Relaxed surfaces of SbAsO5 (P212121)

Miller indices refer to the conventional cell with roughly a = 8.9 Å, b = 8.8 Å, c = 4.8 Å. A slab's termination, or an adsorbate's site, needn't be the most stable one. Unless it was free, the lattice is the bulk crystal's, which may come from another functional.

A (201) slab (16 As, 80 O and 16 Sb atoms), relaxed in r2SCAN+rVV10:
112
Lattice="8.7003 0 0 0 13.4377 0 0 0 29.6771" pbc="T T F"
O 0.074 13.351 6.934
O 7.829 7.042 8.426
O 6.389 9.897 8.354
As 8.447 13.3 8.503
O 4.963 9.805 8.614
O 6.772 0.41 8.774
O 1.998 4.726 8.802
Sb 1.149 2.778 9.027
O 1.89 7.498 9.194
O 8.549 11.769 9.307
O 0.713 0.81 9.543
O 4.593 7.159 9.482
As 0.176 7.551 9.527
Sb 3.036 5.981 9.709
O 4.456 4.548 10.022
As 4.759 8.769 10.028
O 0.124 9.224 9.967
O 5.138 1.982 10.134
Sb 7.327 10.465 10.054
O 8.536 3.34 10.432
O 5.832 11.723 10.379
Sb 5.884 0.193 10.467
O 2.505 2.53 10.526
As 4.056 3.112 10.821
O 6.2 8.961 10.872
O 3.424 9.306 10.894
O 0.025 6.63 11.007
O 7.325 0.615 11.583
O 2.825 6.142 11.581
O 4.441 13.426 11.835
O 7.789 10.879 11.952
As 8.412 3.549 12.094
O 6.795 4.065 12.216
O 1.879 11.107 12.378
O 4.113 3.333 12.494
Sb 1.192 6.55 12.562
O 1.478 8.456 12.635
O 0.874 4.6 12.68
Sb 3.037 9.551 12.862
O 4.581 10.799 12.915
As 0.313 11.298 12.998
O 0.042 2.226 13.116
As 4.696 12.453 13.221
O 4.307 8.074 13.267
O 0.303 12.942 13.39
Sb 7.485 0.747 13.511
O 5.91 1.816 13.719
O 5.118 5.641 13.71
Sb 5.604 3.724 13.774
O 8.368 6.783 13.785
O 6.268 12.609 13.832
O 2.351 6.221 14.163
O 3.473 13.013 14.225
As 3.958 6.73 14.251
O 8.68 10.386 14.393
O 2.774 9.809 14.763
O 7.124 4.068 14.914
O 4.329 3.491 15.284
As 8.308 7.147 15.426
O 7.823 0.864 15.453
O 6.701 7.656 15.515
O 1.918 1.268 15.845
O 4.018 7.095 15.893
Sb 1.253 10.154 15.903
O 0.768 8.237 15.967
O 1.56 12.062 15.958
Sb 3.134 13.131 16.167
O 4.653 0.935 16.287
O 8.657 5.803 16.41
As 0.346 1.424 16.456
O 4.393 11.651 16.561
As 4.663 2.579 16.679
O 0.231 3.078 16.762
Sb 7.387 4.326 16.815
O 5.828 5.421 17.042
O 5.224 9.277 16.997
Sb 5.543 7.327 17.115
O 8.463 10.544 17.183
O 6.229 2.77 17.299
O 2.444 9.813 17.461
As 4.062 10.328 17.584
O 3.439 2.998 17.726
O 0.091 0.451 17.842
O 7.176 7.735 18.096
O 2.975 13.262 18.095
O 4.375 7.247 18.67
O 7.774 4.571 18.783
O 1.85 4.916 18.805
As 8.406 10.765 18.856
Sb 1.534 0.247 19.21
O 4.186 10.537 19.245
O 6.855 11.347 19.151
O 1.482 2.155 19.298
O 0.788 11.895 19.543
Sb 2.977 3.412 19.623
As 0.409 5.108 19.65
O 4.474 4.653 19.71
O 0.106 9.329 19.655
Sb 7.386 7.897 19.968
O 5.064 13.067 20.134
As 4.526 6.326 20.15
O 0.243 6.718 20.195
O 4.199 2.109 20.37
O 6.24 6.379 20.483
Sb 5.499 11.1 20.65
O 2.422 0.03 20.903
O 6.348 9.151 20.875
O 0.613 4.072 21.063
As 4.097 0.577 21.174
O 2.039 3.98 21.323
O 3.479 6.836 21.251
O 4.424 0.526 22.743
